Relaxed point defects in KSc2CuS4 (Cmcm)

Each is one defect in a periodic cell, named by the atoms that it adds and removes. Nearby atoms may have rearranged, and its site needn't be the most stable one. Unless it was free, the lattice is the bulk crystal's, which may come from another functional.

Sc in place of one S atom (Cu10K10S39Sc21, charge +5), relaxed in r2SCAN:
80
Lattice="-9.4529 -6.474 0 9.4529 -6.474 0 0 0 13.2112" pbc="T T T"
S -5.552 -6.351 0.138
S 5.559 -6.358 0.141
S 0.002 -12.655 0.382
Sc -3.723 -8.072 0.887
Sc 3.727 -8.073 0.884
Sc -1.956 -1.726 1.004
Sc 1.959 -1.721 1.011
Sc 0.008 -7.729 1.069
S -1.712 -9.606 1.283
S 1.718 -9.607 1.28
S -3.832 -3.295 1.378
S 0.002 -3.293 1.405
S 3.834 -3.291 1.377
K 0.005 -11.442 3.314
Cu -5.661 -8.594 3.333
Cu 5.665 -8.596 3.33
Cu -1.865 -8.51 3.273
Cu 1.877 -8.511 3.269
S -7.544 -7.33 3.346
S -3.78 -7.325 3.338
S 3.788 -7.321 3.334
S 7.549 -7.329 3.339
K -5.693 -4.97 3.255
K 5.7 -4.97 3.257
K -1.936 -4.949 3.306
K 1.942 -4.948 3.304
Cu 0.001 -2.105 3.341
S 0.005 -7.219 3.448
S -1.858 -9.795 5.136
S 1.867 -9.796 5.133
S -3.843 -3.399 5.209
S 0.003 -3.392 5.212
S 3.851 -3.402 5.209
Sc -1.933 -1.797 5.71
Sc 1.943 -1.801 5.714
Sc -3.772 -8.2 5.782
Sc 3.778 -8.201 5.778
Sc 0.009 -8.148 5.864
S 0.005 -12.867 6.37
S -5.697 -6.529 6.654
S -1.893 -6.528 6.694
S 1.904 -6.528 6.694
S 5.697 -6.527 6.654
Sc -1.895 -11.201 7.154
Sc 1.9 -11.197 7.155
Sc -3.849 -4.803 7.444
Sc 0.002 -4.806 7.418
Sc 3.849 -4.797 7.447
S -1.979 -3.201 7.912
S 1.98 -3.2 7.918
S -3.676 -9.674 8.024
S 3.684 -9.673 8.022
S 0.004 -9.682 8.051
K -0.001 -1.414 8.832
Cu 0.003 -11.163 9.653
K -5.579 -7.901 9.733
K 5.585 -7.899 9.733
K -1.853 -7.867 9.886
K 1.861 -7.867 9.887
S -3.76 -5.501 9.986
S 0.001 -5.462 9.958
S 3.766 -5.497 9.988
Cu -5.747 -4.379 9.97
Cu 5.751 -4.379 9.971
Cu -1.89 -4.201 9.954
Cu 1.891 -4.203 9.958
S -7.644 -5.713 10.335
S 7.653 -5.711 10.34
Sc 0.007 -0.708 11.464
S -1.752 -2.697 11.713
S 1.767 -2.704 11.721
S -3.774 -9.472 11.805
S 3.79 -9.478 11.806
Sc -3.693 -4.59 12.342
Sc 3.709 -4.584 12.343
Sc -0.001 -4.548 12.327
Sc -2.237 -11.206 12.649
Sc 2.241 -11.207 12.646
S -1.855 -6.279 13.205
S 1.866 -6.272 13.2

Sc in place of one S atom (Cu10K10S39Sc21, charge +2, atomic moments summing to 0.8 μB), relaxed in r2SCAN:
80
Lattice="-9.4529 -6.474 0 9.4529 -6.474 0 0 0 13.2112" pbc="T T T"
S 1.782 -6.551 0.021
S 5.652 -6.566 0.004
S -1.792 -6.538 0.013
Sc 0.011 -8.69 0.573
Sc -3.738 -8.304 0.879
Sc 3.74 -8.305 0.877
Sc -1.939 -1.798 0.869
Sc 1.937 -1.797 0.869
S -1.908 -9.996 1.442
S 1.914 -10.004 1.444
S -3.794 -3.456 1.438
S 3.791 -3.455 1.439
S -0.001 -3.614 1.479
Sc -0.007 -6.184 1.791
Cu -1.247 -8.379 3.214
Cu 1.251 -8.383 3.216
Cu -5.514 -8.595 3.29
Cu 5.515 -8.595 3.29
S -7.517 -7.434 3.28
S -3.546 -7.41 3.263
S 3.547 -7.413 3.26
S 7.518 -7.435 3.28
Cu 0.001 -2.157 3.263
K -0.001 -11.577 3.388
K -5.656 -5.075 3.403
K 5.659 -5.074 3.399
K -2.049 -4.902 3.726
K 2.051 -4.906 3.723
S -1.842 -9.733 5.157
S 1.844 -9.738 5.157
S 0.002 -3.28 5.263
S 3.859 -3.251 5.279
S -3.857 -3.249 5.28
Sc -3.705 -8.122 5.781
Sc 3.706 -8.124 5.78
Sc -1.92 -1.647 5.802
Sc 1.926 -1.649 5.803
Sc 0.003 -8.197 5.944
S 0.002 -12.887 6.543
S -5.658 -6.387 6.552
S -1.863 -6.394 6.607
S 1.866 -6.392 6.607
S 5.658 -6.387 6.551
Sc -1.89 -11.178 7.398
Sc 1.889 -11.176 7.398
Sc -3.81 -4.679 7.481
Sc 3.81 -4.679 7.481
Sc -0.002 -4.648 7.455
S -0.001 -9.554 8.038
S -3.736 -9.524 8.012
S 3.738 -9.523 8.013
S -1.913 -3.03 8.021
S 1.914 -3.033 8.023
Cu 0 -10.999 9.777
S -7.518 -5.655 9.839
S 7.518 -5.656 9.839
K -1.879 -7.931 9.95
K 1.881 -7.931 9.95
S -3.775 -5.577 9.915
S 0 -5.574 9.865
S 3.776 -5.577 9.919
Cu -5.676 -4.342 9.893
Cu -1.894 -4.324 9.892
Cu 1.895 -4.325 9.897
Cu 5.677 -4.341 9.891
K 0.002 -1.464 9.948
K -5.62 -7.941 9.958
K 5.621 -7.941 9.958
S 0.003 -9.792 11.653
S -3.735 -9.636 11.842
S 3.74 -9.639 11.843
S -1.927 -3.106 11.83
S 1.93 -3.112 11.835
Sc -0.005 -4.669 12.201
Sc -1.908 -11.377 12.344
Sc 1.912 -11.38 12.344
Sc -3.825 -4.764 12.374
Sc 3.833 -4.76 12.373
S -5.648 -6.568 13.209
S -0.001 -0.136 13.208

Sc in place of one S atom (Cu10K10S39Sc21, charge +4, atomic moments summing to 0.7 μB), relaxed in r2SCAN:
80
Lattice="-9.4529 -6.474 0 9.4529 -6.474 0 0 0 13.2112" pbc="T T T"
S -1.861 -6.281 0.003
S 1.866 -6.284 0
S -5.555 -6.377 0.148
S 5.561 -6.378 0.141
S 0.003 -12.654 0.361
Sc -3.692 -8.062 0.851
Sc 3.702 -8.063 0.85
Sc -1.979 -1.713 0.989
Sc 1.982 -1.714 0.992
Sc 0.005 -7.728 1.053
S -1.717 -9.627 1.292
S 1.723 -9.628 1.291
S -3.837 -3.3 1.384
S 0.001 -3.28 1.409
S 3.842 -3.297 1.383
K -5.696 -4.97 3.24
K 5.703 -4.967 3.238
K 0.004 -11.448 3.3
Cu -5.658 -8.591 3.333
Cu 5.664 -8.594 3.332
Cu -1.867 -8.514 3.273
Cu 1.878 -8.513 3.272
S -7.541 -7.326 3.346
S -3.777 -7.32 3.337
S 3.786 -7.318 3.336
S 7.545 -7.325 3.344
K -1.931 -4.947 3.291
K 1.937 -4.946 3.29
Cu 0.001 -2.093 3.343
S 0.005 -7.223 3.451
S -1.861 -9.802 5.138
S 1.872 -9.802 5.136
S -3.842 -3.402 5.209
S 0.004 -3.389 5.212
S 3.851 -3.403 5.208
Sc -1.933 -1.797 5.705
Sc 1.943 -1.799 5.707
Sc -3.77 -8.194 5.768
Sc 3.78 -8.193 5.766
Sc 0.007 -8.154 5.853
S 0.004 -12.863 6.373
S -5.699 -6.525 6.66
S -1.883 -6.527 6.695
S 1.892 -6.527 6.695
S 5.705 -6.522 6.659
Sc -1.892 -11.193 7.173
Sc 1.896 -11.192 7.172
Sc 0.001 -4.796 7.439
Sc -3.843 -4.803 7.458
Sc 3.846 -4.8 7.458
S -1.978 -3.193 7.917
S 1.98 -3.192 7.918
S -3.683 -9.666 8.019
S 0.004 -9.663 8.049
S 3.689 -9.667 8.018
K 0.002 -1.398 8.839
Cu 0.002 -11.15 9.647
K 5.588 -7.899 9.748
K -5.583 -7.901 9.75
K -1.856 -7.868 9.889
K 1.863 -7.865 9.886
S -3.764 -5.501 9.982
S 0.002 -5.463 9.959
S 3.767 -5.497 9.982
Cu -5.75 -4.378 9.965
Cu 5.752 -4.378 9.966
Cu -1.891 -4.205 9.956
Cu 1.893 -4.202 9.957
S -7.65 -5.705 10.328
S 7.655 -5.704 10.328
Sc 0.003 -0.758 11.479
S -1.766 -2.7 11.72
S 1.775 -2.698 11.722
S -3.773 -9.464 11.793
S 3.784 -9.462 11.791
Sc -3.694 -4.604 12.367
Sc 0.006 -4.567 12.364
Sc 3.707 -4.609 12.369
Sc -2.25 -11.213 12.649
Sc 2.261 -11.21 12.647

Sc in place of one K atom (Cu10K9S40Sc21, charge +2), relaxed in r2SCAN:
80
Lattice="-9.4529 -6.474 0 9.4529 -6.474 0 0 0 13.2112" pbc="T T T"
S -1.888 -6.553 0.01
S 1.889 -6.555 0.01
S 0.001 -0.023 0.019
Sc -3.818 -8.184 0.85
Sc -1.944 -1.826 0.794
Sc 1.941 -1.827 0.796
Sc -0.002 -8.279 0.871
Sc 3.819 -8.184 0.85
S -3.778 -3.391 1.434
S -0.004 -3.384 1.406
S 3.776 -3.391 1.434
S -1.772 -10.121 1.489
S 1.767 -10.117 1.489
Sc 0 -11.941 2.314
S -7.65 -7.132 3.191
S 7.65 -7.132 3.194
Cu -1.871 -8.706 3.273
Cu 1.87 -8.703 3.276
Cu -5.75 -8.484 3.262
Cu 5.751 -8.484 3.262
S -3.744 -7.401 3.27
S -0.001 -7.421 3.274
S 3.744 -7.399 3.27
Cu 0 -2.02 3.273
K -5.568 -4.997 3.428
K -1.857 -5.039 3.355
K 1.856 -5.039 3.354
K 5.567 -4.997 3.43
S -1.878 -9.869 5.217
S 1.881 -9.868 5.218
S -3.715 -3.256 5.188
S 0.001 -3.255 5.185
S 3.718 -3.256 5.188
Sc -3.761 -8.188 5.771
Sc 0.001 -8.229 5.761
Sc 3.767 -8.188 5.77
Sc -1.866 -1.649 5.856
Sc 1.869 -1.649 5.858
S -5.656 -6.424 6.586
S -1.888 -6.443 6.569
S 1.889 -6.442 6.568
S 5.657 -6.424 6.586
S 0 -12.921 6.661
Sc -1.894 -11.181 7.442
Sc 1.89 -11.181 7.442
Sc -3.77 -4.72 7.429
Sc -0.002 -4.744 7.425
Sc 3.769 -4.72 7.429
S -3.793 -9.554 8.005
S 3.792 -9.556 8.005
S -0.001 -9.546 8.021
S -1.882 -3.075 7.992
S 1.88 -3.076 7.992
Cu 0 -10.816 9.914
K -5.661 -7.928 9.923
K -1.896 -7.921 9.928
K 1.898 -7.921 9.927
K 5.662 -7.928 9.924
S -7.558 -5.593 9.911
S -3.778 -5.573 9.897
S 0 -5.586 9.884
S 3.779 -5.573 9.896
S 7.558 -5.593 9.91
Cu -5.677 -4.331 9.922
Cu -1.887 -4.338 9.885
Cu 1.887 -4.34 9.887
Cu 5.678 -4.331 9.921
K 0.001 -1.455 9.868
S 0.002 -9.591 11.835
S -1.873 -3.131 11.81
S 1.877 -3.131 11.81
S -3.786 -9.596 11.866
S 3.79 -9.596 11.866
Sc -1.931 -11.219 12.295
Sc 1.933 -11.218 12.294
Sc -3.759 -4.799 12.358
Sc 0.002 -4.805 12.367
Sc 3.76 -4.798 12.357
S -5.641 -6.521 13.18
S 5.642 -6.522 13.176

One Cu vacancy (Cu19K20S80Sc40, charge -1), relaxed in r2SCAN:
159
Lattice="-7.5623 12.948 0 -5.6717 -6.474 13.2112 5.6717 6.474 13.2112" pbc="T T T"
S -7.561 12.946 0.002
S -1.893 3.1 1.39
K -0.005 1.447 3.303
Cu -1.903 4.331 3.302
S -3.789 5.589 3.302
K -5.687 7.916 3.303
Cu -7.58 10.797 3.303
S -5.687 12.049 3.303
S -1.893 3.099 5.215
S 1.891 3.096 5.212
S -7.569 9.569 5.218
S -3.802 9.557 5.216
Sc -1.895 -1.724 5.765
Sc -3.789 4.747 5.761
Sc -0.004 4.753 5.762
Sc -5.669 11.219 5.762
S -3.779 -0.001 6.603
S -5.677 6.471 6.607
S -1.897 6.472 6.603
S -7.56 12.946 6.604
S -3.788 12.953 6.6
Sc -1.887 1.725 7.448
Sc -7.559 8.196 7.449
Sc -3.775 8.203 7.447
Sc 0.003 8.239 7.412
Sc -5.663 14.671 7.443
Sc -5.67 1.722 7.459
S -7.564 3.376 7.996
S -3.775 3.381 7.995
S 0.005 3.378 7.991
S -9.449 9.851 7.999
S -5.675 9.851 7.998
S -1.899 9.858 7.991
K -3.774 -1.441 9.918
S -5.658 0.899 9.9
S -1.877 0.896 9.906
Cu -7.546 2.15 9.917
Cu 0.018 2.15 9.904
Cu -3.763 2.153 9.914
K -9.449 5.024 9.908
K -5.665 5.022 9.919
K -1.876 5.033 9.906
K 1.899 5.033 9.899
S -11.332 7.368 9.91
S -7.551 7.365 9.91
S -3.77 7.366 9.909
S 0.014 7.373 9.917
Cu -9.436 8.621 9.911
Cu -5.656 8.621 9.909
Cu -1.874 8.623 9.9
Cu 1.909 8.628 9.901
K -7.556 11.501 9.919
K -3.777 11.498 9.91
K 0.007 11.495 9.898
S -5.66 13.841 9.907
S -1.879 13.839 9.908
Cu -3.764 15.095 9.905
S -5.667 -3.097 11.826
S -7.571 3.384 11.826
S -3.768 3.385 11.825
S 0.01 3.379 11.818
S -9.446 9.846 11.826
S -5.668 9.845 11.825
S -1.892 9.848 11.822
S 1.897 9.856 11.821
S -3.777 16.324 11.818
Sc -9.446 1.73 12.37
Sc -1.888 1.734 12.369
Sc -5.67 1.764 12.405
Sc -11.334 8.196 12.374
Sc -7.553 8.187 12.376
Sc -3.776 8.185 12.372
Sc 0.004 8.197 12.357
Sc 3.783 8.199 12.369
Sc -5.667 14.673 12.368
Sc -1.887 14.669 12.369
S -7.57 -0.004 13.213
S -3.775 -0.003 13.212
S -9.458 6.478 13.218
S -5.673 6.465 13.218
S -1.881 6.479 13.215
S 1.891 6.47 13.214
S -7.557 12.944 13.208
S -3.784 12.942 13.211
S -0.005 12.946 13.21
Sc -5.676 -1.721 14.055
Sc -1.897 -1.726 14.057
Sc -11.341 4.746 14.055
Sc -7.544 4.72 14.113
Sc -3.804 4.725 14.111
Sc -0.013 4.746 14.054
Sc 3.777 4.75 14.051
Sc -5.677 11.213 14.055
Sc -1.893 11.212 14.054
Sc 1.882 11.221 14.055
S -3.781 -3.378 14.605
S -9.475 3.083 14.603
S -5.672 3.087 14.593
S -1.876 3.083 14.6
S 1.891 3.097 14.598
S -7.566 9.567 14.605
S -3.788 9.564 14.603
S -0.006 9.564 14.604
S -1.897 16.044 14.599
Cu -3.796 -2.147 16.514
S -5.682 -0.888 16.514
S -1.908 -0.884 16.514
K -0.001 1.444 16.514
K -7.538 1.499 16.515
K -3.812 1.496 16.515
Cu -9.466 4.329 16.516
Cu -1.906 4.333 16.507
Cu 1.878 4.323 16.514
S -7.524 5.483 16.514
S -3.841 5.489 16.513
S -0.007 5.575 16.513
S 3.77 5.579 16.514
K -9.431 7.88 16.515
K -5.683 7.864 16.514
K -1.929 7.881 16.514
K 1.883 7.921 16.514
Cu -7.584 10.8 16.514
Cu -3.798 10.793 16.514
Cu -0.013 10.797 16.514
S -5.683 12.049 16.514
S -1.904 12.05 16.514
K -3.789 14.392 16.514
S -5.673 3.087 18.435
S -1.875 3.086 18.425
S 1.891 3.097 18.429
S -7.565 9.567 18.423
S -3.787 9.564 18.426
S -0.006 9.565 18.425
Sc -7.543 4.722 18.917
Sc -3.805 4.725 18.915
Sc -1.897 -1.725 18.971
Sc -0.012 4.749 18.973
Sc -5.678 11.214 18.974
Sc -1.893 11.213 18.974
S -3.775 -0.002 19.816
S -5.671 6.467 19.81
S -1.884 6.478 19.81
S -7.558 12.945 19.82
S -3.784 12.943 19.817
Sc -1.889 1.734 20.658
Sc -7.553 8.186 20.652
Sc -3.776 8.187 20.658
Sc -5.667 14.674 20.66
S -3.767 3.386 21.201
S 0.008 3.379 21.209
S -9.446 9.846 21.202
S -5.669 9.845 21.204
S -1.877 0.896 23.121
Cu 0.017 2.15 23.122
K -1.876 5.033 23.122
S -3.77 7.366 23.119
Cu -5.656 8.621 23.119
K -7.556 11.501 23.111
S -5.675 9.85 25.031
